Relaxed structures from a DFT study of the aqueous equilibrium [SnF2(OH)2(H2O)2] ⇌ [SnF2(OH)3(H2O)]⁻ + H⁺

They can include metastable forms and fragments. Learned potentials proposed many of the starting structures.

A dissolved species (2 F, 6 H, 4 O and 1 Sn atoms, singlet), relaxed in B3LYP-D4 in a continuum of water:
13
pbc="F F F"
Sn 0.029 -0.327 -0.561
F 0.802 -1.879 -1.553
F -1.773 -1.162 -0.582
O -0.998 1.068 0.881
O -0.41 0.831 -2.142
O 1.754 0.417 0.143
O 0.213 -1.598 1.266
H 2.169 1.002 -0.512
H 0.315 1.449 -2.333
H -0.46 1.839 1.137
H 0.832 -1.267 1.942
H -1.854 1.423 0.582
H -0.619 -1.797 1.732

A dissolved species (2 F, 4 H, 3 O and 1 Sn atoms, singlet), relaxed in B3LYP-D4 in a continuum of water:
10
pbc="F F F"
Sn -0.433 0.377 -0.56
F -1.753 1.088 -1.858
F 0.563 2.07 -0.553
O -1.787 0.191 0.863
O 1.209 -0.235 0.855
O 0.179 -1.021 -1.807
H 1.338 0.351 1.623
H -1.394 -0.162 1.68
H 0.935 -1.52 -1.454
H 1.143 -1.14 1.212

A dissolved species (2 F, 6 H, 4 O and 1 Sn atoms, singlet), relaxed in B3LYP-D4 in a continuum of water:
13
pbc="F F F"
Sn 0.482 -0.239 0.471
F -0.65 -1.818 0.924
F 1.143 -0.121 2.346
O 2.061 -1.3 -0.168
O -0.557 -0.443 -1.51
O 0.946 1.63 -0.089
O -1.37 0.796 1.175
H -2.184 0.262 1.143
H -1.369 -0.981 -1.524
H 1.851 1.654 -0.44
H 2 -1.48 -1.12
H -1.576 1.641 0.737
H -0.777 0.4 -1.946

A dissolved species (2 F, 6 H, 4 O and 1 Sn atoms, singlet), relaxed in B3LYP-D4 in a continuum of water:
13
pbc="F F F"
Sn 0.434 -0.189 0.539
F -0.707 -1.765 0.971
F 0.878 0.082 2.462
O 2.106 -1.228 0.148
O -0.376 -0.58 -1.52
O 0.911 1.651 -0.1
O -1.505 0.839 0.964
H -1.679 1.646 0.447
H -1.206 -1.087 -1.569
H 1.835 1.669 -0.397
H 2.117 -1.54 -0.771
H -2.303 0.285 0.89
H -0.507 0.217 -2.064

A dissolved species (2 F, 6 H, 4 O and 1 Sn atoms, singlet), relaxed in B3LYP-D4 in a continuum of water:
13
pbc="F F F"
Sn -0.443 -0.386 -0.398
F -2.424 -0.666 -0.343
F -0.158 -1.577 -1.981
O 1.75 0.093 -0.42
O -0.523 1.33 -1.419
O -0.62 0.891 1.44
O 0.018 -1.769 0.968
H 1.988 1.024 -0.578
H 2.246 -0.191 0.368
H -1.426 1.488 -1.74
H -0.146 0.579 2.232
H -0.372 1.825 1.321
H 0.11 -2.64 0.549

A dissolved species with 12 outer waters (2 F, 30 H, 16 O and 1 Sn atoms, singlet), relaxed in B3LYP-D4 in a continuum of water:
49
pbc="F F F"
Sn 0.901 1.03 0.246
F 0.264 -0.581 1.305
F 1.75 1.71 1.957
O 2.531 -0.021 -0.319
O -0.287 0.205 -1.359
O 1.253 2.724 -0.81
O -0.908 1.942 0.946
H -1.427 2.446 0.236
H -1.209 -0.172 -1.087
H 2.209 2.755 -1.027
H 3.207 0.6 -0.66
H -1.573 1.313 1.366
H -0.444 0.886 -2.062
O -2.281 -1.225 4.006
H -2.533 -2.146 3.838
H -1.292 -1.234 4.063
O -0.472 2.484 -2.819
H -0.23 2.725 -3.725
H 0.29 2.734 -2.228
O 0.494 -3.132 0.298
H 1.081 -2.933 -0.47
H 0.398 -2.262 0.734
O -2.561 -0.742 -0.68
H -2.446 -1.729 -0.629
H -2.712 -0.438 0.244
O 4.216 2.79 1.689
H 4.174 3.725 1.94
H 3.313 2.438 1.862
O -2.785 0.336 1.874
H -2.617 -0.251 2.663
H -3.601 0.821 2.07
O 4.066 2.305 -1.002
H 4.821 2.594 -1.534
H 4.266 2.562 -0.068
O -2.118 -4.311 -3.239
H -1.793 -5.222 -3.323
H -1.519 -3.791 -3.797
O -2.271 3.219 -0.897
H -3.138 2.8 -1.012
H -1.771 3.018 -1.723
O -2.095 -3.409 -0.587
H -2.075 -3.74 -1.512
H -1.149 -3.378 -0.299
O 2.184 -2.276 -1.731
H 2.327 -1.404 -1.271
H 1.677 -2.058 -2.527
O 0.443 -1.018 3.964
H 0.945 -1.836 4.103
H 0.491 -0.851 2.997

A dissolved species (2 F, 5 H, 4 O and 1 Sn atoms, charge -1, singlet), relaxed in B3LYP-D4 in a continuum of water:
12
pbc="F F F"
Sn -0.034 0.395 -0.048
F 0.621 0.141 1.859
F -0.618 0.245 -1.987
O -1.884 -0.26 0.469
O -0.349 2.398 0.114
O 0.4 -1.882 -0.275
O 1.906 0.564 -0.605
H -1.947 -0.321 1.435
H -1.261 2.576 0.392
H -0.127 -2.443 0.32
H 1.328 -2.119 -0.111
H 1.964 0.705 -1.563

A dissolved species (2 F, 3 H, 3 O and 1 Sn atoms, charge -1, singlet), relaxed in B3LYP-D4 in a continuum of water:
9
pbc="F F F"
Sn 0.011 -0.047 0.076
F -0.197 1.002 -1.654
F 0.223 -1.087 1.801
O -0.892 1.396 1.125
O -1.079 -1.509 -0.745
O 2.002 -0.059 -0.11
H -1.137 2.131 0.54
H -1.193 -2.236 -0.111
H 2.261 0.407 -0.922

A dissolved species (2 F, 5 H, 4 O and 1 Sn atoms, charge -1, singlet), relaxed in B3LYP-D4 in a continuum of water:
12
pbc="F F F"
Sn -0.499 0.276 -0.185
F -1.921 1.69 -0.466
F -1.24 -0.805 -1.735
O 0.854 1.116 -1.446
O 0.367 1.171 1.43
O 1.043 -1.458 -0.045
O -1.635 -0.903 1.012
H -1.537 -0.624 1.936
H 1.969 -1.159 -0.037
H 0.66 0.858 -2.36
H 1.003 1.844 1.143
H 0.935 -2.005 0.752

A dissolved species (2 F, 5 H, 4 O and 1 Sn atoms, charge -1, singlet), relaxed in B3LYP-D4 in a continuum of water:
12
pbc="F F F"
Sn 0.346 -0.375 -0.086
F 1.987 -0.205 -1.246
F -0.603 -1.143 -1.705
O -1.422 -0.278 0.928
O 1.253 0.898 1.215
O -0.253 1.571 -1.207
O 1.024 -2.172 0.582
H 0.664 1.077 1.964
H -2.102 -0.792 0.466
H -1.191 1.609 -1.46
H 0.393 -2.552 1.213
H -0.096 2.363 -0.665

A dissolved species with 12 outer waters (2 F, 29 H, 16 O and 1 Sn atoms, charge -1, singlet), relaxed in B3LYP-D4 in a continuum of water:
48
pbc="F F F"
Sn -0.042 -0.003 -0.7
F 0.948 0.241 1.093
F -0.901 -0.521 -2.486
O -1.7 -0.683 0.278
O -0.667 1.937 -0.815
O 0.62 -2.096 -0.67
O 1.729 0.436 -1.589
H -1.933 -0.083 1.022
H -1.631 2.032 -0.632
H 0.028 -2.674 -0.102
H 1.566 -2.287 -0.403
H 1.622 0.524 -2.555
O 0.68 0.609 -4.332
H 0.006 0.083 -3.846
H 0.859 0.127 -5.153
O -2.429 1.193 2.255
H -2.913 0.978 3.065
H -1.567 1.596 2.543
O -3.394 2.252 -0.139
H -3.168 1.972 0.775
H -3.734 1.427 -0.552
O 0.267 3.958 0.68
H 1.189 4.136 0.445
H -0.017 3.213 0.08
O -1.2 -3.281 0.858
H -0.798 -3.345 1.758
H -1.561 -2.362 0.799
O 0.123 -3.422 3.276
H 0.86 -2.789 3.066
H -0.345 -3.024 4.026
O 0.05 2.164 2.782
H 0.142 2.918 2.152
H 0.459 1.425 2.283
O 3.127 -2.599 0.096
H 3.636 -1.818 -0.256
H 3.544 -3.393 -0.269
O -3.964 -0.316 -1.16
H -3.139 -0.551 -0.657
H -4.682 -0.764 -0.69
O 4.147 -0.286 -0.777
H 3.259 0.019 -1.124
H 4.731 -0.313 -1.55
O 2.125 -1.721 2.549
H 2.584 -2.174 1.81
H 1.672 -0.978 2.094
O -0.08 3.139 -3.219
H 0.202 2.378 -3.762
H -0.305 2.726 -2.349
